Relaxed point defects in La4Sn5Si2 (P2/m)

Each is one defect in a periodic cell, named by the atoms that it adds and removes. Nearby atoms may have rearranged, and its site needn't be the most stable one. Unless it was free, the lattice is the bulk crystal's, which may come from another functional.

One La vacancy (La23Si12Sn30), relaxed in r2SCAN:
65
Lattice="7.0423 0 8.9283 15.1704 0 0.0273 14.0846 13.7088 17.8566" pbc="T T T"
La 9.617 0 1.249
Sn 15.491 2.205 3.083
Sn 7.851 2.286 3.1
Si 2.986 2.309 3.421
Si 10.56 2.294 3.404
La 5.346 0 3.555
La 12.975 0 3.575
La 9.281 0 5.343
La 16.862 0 5.34
Si 11.646 2.288 5.518
Si 19.252 2.293 5.54
Sn 6.783 2.279 5.907
Sn 14.351 2.295 5.869
La 12.58 0 7.704
La 20.095 0 7.676
La 12.551 4.561 7.707
La 20.189 4.553 7.716
Sn 9.915 2.197 7.776
Sn 17.483 2.296 7.755
Sn 7.139 1.996 9.005
Sn 14.597 2.294 8.977
Sn 22.211 6.854 8.958
Sn 11.697 2.232 10.119
Sn 19.36 2.285 10.119
Sn 11.726 6.854 10.116
Sn 19.328 6.854 10.119
La 9.061 4.553 10.161
La 16.669 4.572 10.177
Sn 14.903 6.854 12.005
Sn 22.485 6.854 12.01
Si 10.006 6.854 12.342
Si 17.6 6.854 12.346
La 12.404 4.576 12.482
La 20.007 4.573 12.501
La 12.404 9.133 12.482
La 20.007 9.136 12.501
La 16.311 4.567 14.293
La 23.886 4.582 14.313
La 16.311 9.141 14.293
La 23.886 9.126 14.313
Si 18.697 6.854 14.449
Si 26.29 6.854 14.472
Sn 13.818 6.854 14.795
Sn 21.377 6.854 14.808
La 19.593 9.148 16.635
La 27.231 9.156 16.645
Sn 16.951 6.854 16.684
Sn 24.555 6.854 16.685
Sn 24.526 11.413 16.684
Sn 16.957 11.512 16.704
Sn 21.655 6.854 17.862
Sn 21.639 11.415 17.905
Sn 14.182 11.713 17.934
Sn 26.402 11.424 19.048
Sn 18.739 11.477 19.048
La 23.711 9.137 19.105
La 16.103 9.156 19.089
Sn 29.576 11.504 20.939
Sn 21.935 11.423 20.956
Si 17.07 11.399 21.278
Si 24.645 11.415 21.261
Si 25.73 11.421 23.375
Si 33.337 11.416 23.397
Sn 28.435 11.414 23.725
Sn 20.867 11.43 23.764

One Sn vacancy (La24Si12Sn29), relaxed in r2SCAN:
65
Lattice="7.0423 0 8.9283 15.1704 0 0.0273 14.0846 13.7088 17.8566" pbc="T T T"
La 2.064 0.022 1.239
La 9.62 0.005 1.255
Sn 7.855 2.285 3.158
Si 2.932 2.285 3.429
Si 10.587 2.285 3.399
La 5.381 0.019 3.585
La 16.832 0.019 5.37
Si 19.281 2.285 5.527
Si 11.626 2.285 5.557
Sn 14.358 2.285 5.798
Sn 6.85 2.285 6.12
La 12.592 0.005 7.7
La 20.149 0.022 7.716
La 20.149 4.548 7.716
La 12.592 4.565 7.7
Sn 9.877 2.285 7.754
Sn 17.498 2.285 7.754
Sn 14.627 2.285 8.942
Sn 7.042 6.785 8.928
Sn 14.627 6.855 8.942
Sn 11.757 2.285 10.13
Sn 19.378 2.285 10.13
Sn 11.75 6.843 10.138
Sn 19.321 6.855 10.119
La 9.106 4.548 10.168
La 16.663 4.565 10.184
Sn 22.405 2.285 11.763
Sn 14.89 6.858 12.006
Sn 22.484 6.85 12.012
Si 10.003 6.83 12.341
Si 17.592 6.863 12.356
La 12.423 4.551 12.514
La 19.99 4.596 12.527
La 12.402 9.139 12.501
La 19.998 9.139 12.508
La 16.307 4.596 14.285
La 23.874 4.551 14.299
La 16.299 9.139 14.304
La 23.896 9.139 14.311
Si 26.294 6.83 14.471
Si 18.705 6.863 14.456
Sn 13.813 6.85 14.8
Sn 21.407 6.858 14.807
La 19.624 9.139 16.634
La 27.232 9.139 16.642
Sn 24.547 6.843 16.674
Sn 16.976 6.855 16.693
Sn 16.976 11.424 16.693
Sn 24.547 11.436 16.674
Sn 21.67 11.423 17.87
Sn 14.085 11.493 17.857
Sn 26.364 11.424 19.048
La 16.107 9.139 19.098
La 23.716 9.139 19.107
Sn 18.792 11.436 19.066
Sn 21.932 11.421 20.934
Sn 29.526 11.428 20.94
Si 17.045 11.448 21.269
Si 24.634 11.415 21.285
La 27.033 13.683 21.456
La 23.349 13.683 23.213
Si 25.747 11.415 23.384
Si 33.337 11.448 23.4
Sn 20.856 11.428 23.729
Sn 28.45 11.421 23.735

One Si vacancy (La24Si11Sn30), relaxed in r2SCAN:
65
Lattice="7.0423 0 8.9283 15.1704 0 0.0273 14.0846 13.7088 17.8566" pbc="T T T"
La 9.612 0.015 1.261
Sn 7.809 2.285 3.044
Sn 17.827 2.285 3.413
Si 10.484 2.285 3.485
Si 11.621 2.285 5.571
Sn 14.317 2.285 5.56
Si 19.33 2.285 5.601
Sn 6.839 2.285 5.993
La 12.598 4.572 7.68
La 20.206 4.588 7.74
Sn 9.942 2.285 7.761
Sn 17.659 2.285 7.779
Sn 14.775 2.285 8.588
Sn 22.127 2.285 9.167
Sn 11.842 2.285 10.087
La 9.099 4.619 10.086
Sn 11.761 6.854 10.133
Sn 19.332 6.855 10.146
Sn 19.349 2.285 10.18
La 16.654 4.554 10.19
Sn 22.47 6.775 12.03
Sn 14.879 6.856 12.007
Si 10 6.833 12.351
Si 17.578 6.859 12.369
La 12.408 4.577 12.534
La 19.905 4.591 12.526
La 12.402 9.139 12.509
La 19.999 9.139 12.51
La 16.282 4.578 14.313
La 16.298 9.139 14.309
La 23.869 9.139 14.323
La 23.808 4.622 14.45
Si 18.683 6.862 14.469
Si 26.283 6.862 14.477
Sn 13.807 6.866 14.8
Sn 21.364 6.885 14.802
La 27.196 9.139 16.647
Sn 16.981 6.871 16.69
Sn 24.563 6.867 16.721
La 19.626 9.139 16.654
Sn 16.981 11.407 16.69
Sn 24.563 11.411 16.721
Sn 21.682 6.844 17.855
Sn 29.25 6.889 17.885
Sn 21.682 11.434 17.855
Sn 29.25 11.389 17.885
La 16.141 13.66 19.014
La 16.113 9.139 19.142
La 23.699 9.139 19.131
Sn 18.804 11.424 19.062
Sn 26.374 11.424 19.074
Sn 21.921 11.422 20.935
Sn 29.512 11.503 20.959
Si 17.043 11.445 21.279
Si 24.62 11.42 21.297
La 19.45 13.701 21.462
La 26.948 13.688 21.454
La 23.324 13.701 23.242
Si 25.726 11.417 23.398
Si 33.325 11.417 23.405
La 30.85 13.657 23.378
Sn 20.85 11.412 23.728
Sn 28.407 11.394 23.73
La 26.682 13.707 25.537
La 34.291 13.691 25.596
